Relaxed point defects in Al3Te3Sb (Pc)

Each is one defect in a periodic cell, named by the atoms that it adds and removes. Nearby atoms may have rearranged, and its site needn't be the most stable one. Unless it was free, the lattice is the bulk crystal's, which may come from another functional.

Al in place of one Te atom (Al25Sb8Te23, charge -1), relaxed in r2SCAN+rVV10:
56
Lattice="4.9639 -8.5259 6.947 4.9639 8.5259 6.947 -4.7853 0 13.8376" pbc="T T T"
Te 0 0.965 2.45
Al 2.311 1.045 3.499
Te -1.154 -0.985 5.896
Sb 2.587 -3.242 6.1
Te 2.726 0.956 6.134
Sb 2.523 5.267 6.126
Al 1.207 -1.095 6.9
Al 1.214 3.049 6.925
Te 4.959 1.023 9.457
Sb 1.398 -5.387 9.591
Te 1.438 -1.014 9.562
Sb 1.498 3.233 9.585
Te 4.986 5.507 9.575
Te 4.854 -3.274 9.704
Al 0.014 1.145 10.257
Al 0.133 -3.19 10.392
Al 7.383 -3.2 10.416
Al 7.304 1.062 10.447
Al 4.009 3.192 10.437
Al 3.832 -5.687 10.819
Te 3.693 -1.05 12.92
Te 0.139 0.992 12.925
Sb 0.212 5.363 13.023
Sb 0.174 -3.137 13.053
Te 7.559 0.971 13.099
Te 3.744 3.05 13.074
Al 3.707 -5.509 13.434
Al -1.33 -1.085 13.82
Al -1.086 3.171 13.803
Al 2.776 5.409 13.842
Al 6.052 -1.134 13.858
Al 6.244 3.132 13.896
Al 2.748 -3.245 13.975
Te 2.764 -7.113 15.787
Te 2.461 1.036 16.326
Sb -0.996 -5.374 16.459
Te -0.958 -1.004 16.475
Te 6.36 -0.991 16.52
Sb -1.044 3.169 16.467
Te 2.587 5.552 16.503
Te 2.521 -2.836 16.647
Al 1.585 -5.22 17.224
Al -2.253 -3.174 17.271
Al 5.061 -3.16 17.304
Al 4.831 1.09 17.269
Al 1.52 3.222 17.27
Te 1.286 7.53 19.795
Te 1.388 -5.564 19.883
Te 5.11 1 19.937
Te 1.341 3.045 19.932
Te 1.288 -1.092 19.992
Al 3.85 3.197 20.739
Al 0.299 5.358 20.736
Al 3.69 -1.109 20.832
Al 0.323 -3.298 20.887
Te 3.979 -1.041 23.484

Al in place of one Te atom (Al25Sb8Te23, charge -3), loosely relaxed in r2SCAN+rVV10:
56
Lattice="4.9639 -8.5259 6.947 4.9639 8.5259 6.947 -4.7853 0 13.8376" pbc="T T T"
Al 2.294 1.069 3.492
Sb 2.573 -3.162 6.114
Te 2.605 1.081 6.117
Sb 2.511 5.275 6.115
Al 0.662 3.175 6.569
Al 1.183 -1.006 6.895
Te 4.938 1.034 9.439
Sb 1.384 3.227 9.359
Te 4.933 -7.385 9.477
Te 4.936 -3.108 9.624
Te 1.399 -0.985 9.567
Te 4.952 5.515 9.563
Sb 1.571 -5.318 9.666
Al 0.008 1.175 10.341
Al 3.877 3.192 10.347
Al 0.14 -3.203 10.401
Al 7.412 -3.128 10.409
Al 7.282 1.116 10.433
Al 4.045 -5.485 11.208
Te 3.743 7.505 12.893
Sb 0.354 -3.157 13.05
Te 3.716 -1.178 12.983
Te 0.207 1.027 13.014
Te 3.774 3.029 13.012
Sb 0.185 5.369 12.99
Te 7.565 1.031 13.083
Al 3.279 -6.344 13.573
Al 3.196 -3.747 13.604
Al -1.226 -1.133 13.804
Al 6.096 -1.108 13.841
Al -1.098 3.19 13.829
Al 2.745 5.33 13.834
Al 6.259 3.192 13.958
Te 2.536 -7.45 16.379
Te 2.577 -3.009 16.374
Te 2.577 1.039 16.364
Sb -1.006 -5.32 16.471
Te -0.961 -0.987 16.475
Te 6.385 -0.988 16.526
Sb -1.025 3.196 16.489
Te 2.583 5.503 16.491
Al 1.566 -5.219 17.31
Al 5.041 -3.18 17.256
Al -2.287 -3.134 17.284
Al 4.965 1.166 17.287
Al 1.539 3.191 17.286
Te 1.347 -1.02 19.772
Te 1.355 7.535 19.822
Te 1.35 -5.455 19.959
Te 5.158 1.025 19.981
Te 1.377 3.067 19.953
Al 3.905 3.265 20.737
Al 0.284 5.385 20.726
Al 3.678 -1.073 20.79
Al 0.349 -3.126 20.851
Te 3.986 -0.975 23.441

Al in place of one Te atom (Al25Sb8Te23, charge +2, atomic moments summing to 0.5 μB), relaxed in r2SCAN+rVV10:
56
Lattice="4.9639 -8.5259 6.947 4.9639 8.5259 6.947 -4.7853 0 13.8376" pbc="T T T"
Al 1.585 1.36 3.212
Al 2.479 -3.084 3.479
Te 2.393 1.021 5.864
Sb 2.552 -3.129 6.139
Sb 2.544 5.345 6.125
Al 1.077 -1.041 6.955
Al 1.285 3.144 6.952
Al 5.223 -7.608 7.595
Te -2.423 0.933 9.474
Sb 1.564 -5.448 9.648
Te 1.441 -1.006 9.604
Te 5.014 0.968 9.552
Sb 1.415 3.143 9.608
Te 4.925 -3.06 9.688
Te 4.913 5.513 9.656
Al 0.213 -3.23 10.394
Al -0.053 1.062 10.424
Al 7.407 1.109 10.418
Al 4.213 -5.524 10.487
Al 3.966 3.137 10.464
Te 3.761 -0.996 12.934
Te 3.679 7.512 12.953
Te 3.732 -5.515 13.133
Sb 0.186 -3.176 13.06
Te 0.266 1.02 13.08
Te 3.791 2.988 13.123
Sb 0.199 5.357 13.054
Te 7.618 1.005 13.177
Al 2.754 -3.151 13.891
Al -1.188 -1.05 13.894
Al -1.027 3.181 13.887
Al 2.75 5.323 13.894
Al 6.078 -1.131 13.985
Al 6.291 3.224 13.957
Te 2.532 0.933 16.401
Sb -1.004 -5.261 16.497
Te -1.341 -0.75 16.51
Sb -1.168 3.163 16.52
Te 2.566 -3.036 16.566
Te 6.423 -0.997 16.607
Te 2.609 5.334 16.566
Al 1.558 -5.397 17.235
Al 5.104 -3.188 17.345
Al 4.894 1.079 17.379
Al 1.455 3.045 17.352
Te 1.334 -1 19.833
Te 1.349 7.495 19.782
Te 1.391 -5.386 19.988
Te 5.191 1.024 20.037
Te 1.313 3.028 20.028
Al 3.703 -1.063 20.809
Al 3.843 3.169 20.784
Al 0.278 -3.064 20.883
Al 0.267 5.306 20.852
Te 4.066 -0.985 23.46
Al 2.685 -3.091 24.242

Al in place of one Te atom (Al25Sb8Te23, charge -2, atomic moments summing to 0.3 μB), loosely relaxed in r2SCAN+rVV10:
56
Lattice="4.9639 -8.5259 6.947 4.9639 8.5259 6.947 -4.7853 0 13.8376" pbc="T T T"
Al 2.325 1.05 3.49
Sb 2.575 -3.206 6.107
Te 2.676 1.01 6.123
Sb 2.513 5.271 6.112
Al 0.958 3.091 6.732
Al 1.188 -1.052 6.9
Te 4.985 -7.486 9.393
Te 4.943 1.016 9.461
Sb 1.434 3.221 9.468
Sb 1.496 -5.35 9.606
Te 4.923 -3.17 9.63
Te 1.427 -1 9.57
Te 4.962 5.498 9.562
Al 0.008 1.151 10.331
Al 0.149 -3.201 10.385
Al 7.418 -3.156 10.4
Al 7.294 1.084 10.44
Al 3.927 3.182 10.387
Al 3.993 -5.566 10.912
Te 3.7 -1.141 12.944
Te 3.772 7.518 12.882
Sb 0.214 -3.133 13.046
Te 0.187 1.005 13
Te 3.743 3.024 13.039
Sb 0.197 5.37 13.019
Te 7.553 0.999 13.092
Al 3.458 -5.855 13.418
Al -1.303 -1.092 13.813
Al -1.089 3.181 13.821
Al 2.766 5.365 13.839
Al 2.843 -3.445 13.887
Al 6.069 -1.125 13.855
Al 6.235 3.161 13.915
Te 2.629 -7.326 16.155
Te 2.545 1.042 16.345
Sb -1.009 -5.342 16.475
Te -0.947 -1.003 16.469
Te 6.38 -0.999 16.525
Sb -1.015 3.183 16.484
Te 2.592 5.534 16.498
Te 2.536 -2.918 16.574
Al 1.567 -5.25 17.303
Al 5.064 -3.18 17.295
Al -2.279 -3.149 17.278
Al 4.922 1.133 17.29
Al 1.552 3.209 17.279
Te 1.304 7.53 19.783
Te 1.36 -5.509 19.949
Te 1.324 -1.029 19.863
Te 1.352 3.039 19.944
Te 5.162 1.021 19.97
Al 3.87 3.219 20.745
Al 0.294 5.36 20.724
Al 0.344 -3.192 20.842
Al 3.688 -1.07 20.802
Te 4 -1 23.456

Te in place of one Sb atom (Al48Sb15Te49, charge +1), relaxed in r2SCAN+rVV10:
112
Lattice="4.7853 8.5259 -13.8376 -4.7853 8.5259 13.8376 14.713 8.5259 0.0564" pbc="T T T"
Te 4.779 9.585 -11.408
Te 8.554 11.713 -11.184
Te 12.111 14.06 -11.177
Te 15.964 16.061 -11.126
Al 7.055 9.516 -10.308
Al 11.228 11.723 -10.331
Al 14.64 13.902 -10.348
Te 3.567 7.506 -7.897
Te 10.921 16.029 -7.879
Te 7.423 9.533 -7.686
Te 3.552 11.536 -7.734
Te 10.907 11.541 -7.706
Sb 7.357 13.86 -7.703
Sb 14.706 13.875 -7.69
Te 14.765 18.049 -7.665
Al 2.568 5.351 -6.945
Al 5.904 7.432 -6.881
Al 6.056 11.681 -6.91
Al 13.445 11.678 -6.894
Al 9.932 13.892 -6.896
Al 13.262 15.978 -6.858
Te 2.364 9.55 -4.443
Te 9.721 9.555 -4.423
Te 9.721 18.075 -4.412
Te 2.367 5.516 -4.286
Sb 6.154 11.705 -4.253
Te 2.364 14.038 -4.281
Te 6.217 7.531 -4.226
Sb 13.509 11.706 -4.231
Te 9.721 14.043 -4.247
Te 6.215 16.056 -4.232
Te 13.568 16.06 -4.206
Sb 13.511 20.234 -4.233
Al 1.376 3.177 -3.502
Al 4.876 5.368 -3.472
Al 1.368 11.702 -3.483
Al 8.728 11.703 -3.451
Al 4.873 13.898 -3.465
Al 4.702 9.605 -3.427
Al 12.064 9.602 -3.407
Al 12.237 13.903 -3.439
Al 12.064 18.137 -3.401
Te 1.167 7.514 -0.992
Te 1.164 16.031 -0.98
Te 8.521 16.029 -0.953
Te 8.521 7.508 -0.944
Te 1.163 3.022 -0.824
Sb 4.969 5.365 -0.793
Te 5.016 9.526 -0.771
Te 12.367 9.525 -0.751
Te 1.17 11.546 -0.826
Te 8.524 11.545 -0.798
Sb 4.96 13.873 -0.802
Sb 12.307 13.874 -0.775
Te 5.023 18.051 -0.755
Te 8.534 20.066 -0.803
Sb 12.316 22.401 -0.777
Te 12.375 18.049 -0.746
Al 3.682 3.167 -0.095
Al 7.55 5.344 -0.003
Al 0.165 5.368 -0.041
Al 3.503 7.463 0.023
Al 3.677 11.686 -0.003
Al 11.034 11.682 0.021
Al 0.171 13.874 -0.02
Al 7.53 13.876 0.009
Al 3.503 15.962 0.024
Al 11.045 20.21 0.019
Al 10.87 7.445 0.057
Al 10.866 15.981 0.054
Te -0.024 9.549 2.481
Te 7.33 9.557 2.502
Te 7.315 18.087 2.497
Te -0.022 5.499 2.626
Te -0.027 14.037 2.638
Te 3.835 7.525 2.683
Sb 3.766 11.706 2.659
Sb 11.114 11.707 2.684
Te 7.33 14.038 2.664
Te 3.834 16.061 2.688
Te 11.17 16.06 2.709
Sb 11.115 20.236 2.681
Al -1.024 11.701 3.44
Al -1.041 3.176 3.457
Al 2.45 5.439 3.492
Al 2.312 9.615 3.5
Al 9.668 9.606 3.522
Al 6.336 11.705 3.472
Al 2.48 13.888 3.463
Al 9.84 13.899 3.485
Al 9.677 18.137 3.519
Te -1.221 7.493 5.925
Te 6.135 16.023 5.966
Te -1.224 11.542 6.095
Te 6.134 11.542 6.125
Sb 2.569 13.869 6.12
Sb 9.92 13.871 6.143
Te 2.628 9.522 6.151
Te 9.983 18.046 6.17
Al -2.228 5.353 6.902
Al 1.113 7.457 6.95
Al 1.286 11.681 6.915
Al 8.645 11.682 6.944
Al 5.14 13.873 6.93
Al 8.476 15.97 6.978
Te -2.419 9.54 9.406
Sb 1.374 11.71 9.577
Te 4.94 14.042 9.584
Te 8.787 16.06 9.63
Al -0.071 9.613 10.401
Al 3.948 11.706 10.376
Al 7.452 13.899 10.398

Sb in place of one Te atom (Al48Sb17Te47, charge -1), relaxed in r2SCAN+rVV10:
112
Lattice="4.7853 8.5259 -13.8376 -4.7853 8.5259 13.8376 14.713 8.5259 0.0564" pbc="T T T"
Te 4.782 9.575 -11.417
Sb 8.541 11.701 -11.168
Te 12.121 14.032 -11.171
Te 15.97 16.06 -11.121
Al 11.11 11.701 -10.372
Al 14.635 13.901 -10.354
Al 7.083 9.591 -10.337
Te 3.566 7.489 -7.898
Te 10.909 16.019 -7.874
Te 7.425 9.522 -7.691
Sb 3.456 11.381 -7.678
Te 10.922 11.545 -7.716
Sb 7.337 13.838 -7.707
Sb 14.712 13.875 -7.691
Te 14.767 18.042 -7.658
Al 5.953 11.658 -6.976
Al 2.577 5.34 -6.946
Al 5.917 7.463 -6.9
Al 13.432 11.684 -6.898
Al 9.899 13.873 -6.919
Al 13.253 15.979 -6.871
Te 2.351 9.528 -4.364
Te 9.724 9.555 -4.412
Te 9.731 18.08 -4.41
Te 2.373 5.506 -4.291
Sb 6.167 11.71 -4.294
Te 2.371 14.045 -4.296
Te 9.728 14.027 -4.259
Te 6.21 7.534 -4.237
Sb 13.52 11.707 -4.234
Te 6.214 16.051 -4.234
Te 13.564 16.055 -4.213
Sb 13.53 20.237 -4.237
Al 1.377 3.18 -3.475
Al 4.883 5.376 -3.464
Al 1.393 11.727 -3.48
Al 8.71 11.702 -3.454
Al 4.873 13.88 -3.478
Al 4.723 9.63 -3.429
Al 12.065 9.608 -3.402
Al 12.236 13.894 -3.434
Al 12.078 18.144 -3.405
Te 1.176 7.492 -0.987
Te 1.176 16.024 -0.978
Te 8.532 7.498 -0.949
Te 8.535 16.02 -0.95
Te 1.173 3.023 -0.824
Sb 4.958 5.344 -0.8
Te 5.024 9.524 -0.767
Te 1.175 11.548 -0.82
Te 8.53 11.547 -0.8
Sb 4.965 13.868 -0.811
Sb 12.325 13.868 -0.773
Te 5.014 18.046 -0.774
Te 8.533 20.072 -0.797
Sb 12.324 22.4 -0.772
Te 12.371 9.526 -0.748
Te 12.377 18.05 -0.746
Al 3.681 3.153 0.009
Al 0.18 5.353 0.006
Al 7.528 5.35 0.01
Al 3.513 7.451 0.033
Al 3.688 11.684 -0.002
Al 11.033 11.686 0.038
Al 0.183 13.877 -0.012
Al 7.53 13.871 0.009
Al 3.517 15.961 0.032
Al 11.046 20.211 0.025
Al 10.876 7.447 0.064
Al 10.878 15.965 0.063
Te 7.34 9.55 2.523
Te -0.019 9.55 2.48
Te 7.336 18.08 2.507
Te -0.029 5.489 2.641
Te -0.021 14.042 2.645
Te 3.818 7.525 2.686
Sb 3.766 11.705 2.659
Sb 11.161 11.707 2.685
Te 7.345 14.031 2.665
Te 3.828 16.052 2.683
Te 11.181 16.053 2.717
Sb 11.128 20.233 2.688
Al -1.01 11.702 3.438
Al 2.47 5.369 3.471
Al 2.323 9.603 3.495
Al 9.693 9.633 3.518
Al 6.339 11.704 3.464
Al 2.495 13.897 3.456
Al 9.86 13.875 3.496
Al 9.68 18.129 3.517
Al -0.995 3.147 3.57
Te -1.234 7.507 5.978
Te 6.128 16.034 5.976
Te 2.63 9.515 6.148
Te -1.214 11.532 6.093
Te 6.154 11.549 6.121
Sb 2.566 13.87 6.119
Sb 9.962 13.888 6.155
Te 9.979 18.049 6.173
Al -2.133 5.249 6.858
Al 1.117 7.426 6.937
Al 1.299 11.675 6.912
Al 8.675 11.704 6.932
Al 5.14 13.875 6.918
Al 8.482 15.955 6.963
Te -2.415 9.557 9.394
Sb 1.371 11.706 9.578
Te 4.948 14.034 9.578
Te 8.782 16.059 9.625
Al -0.071 9.597 10.406
Al 3.944 11.705 10.382
Al 7.461 13.894 10.4
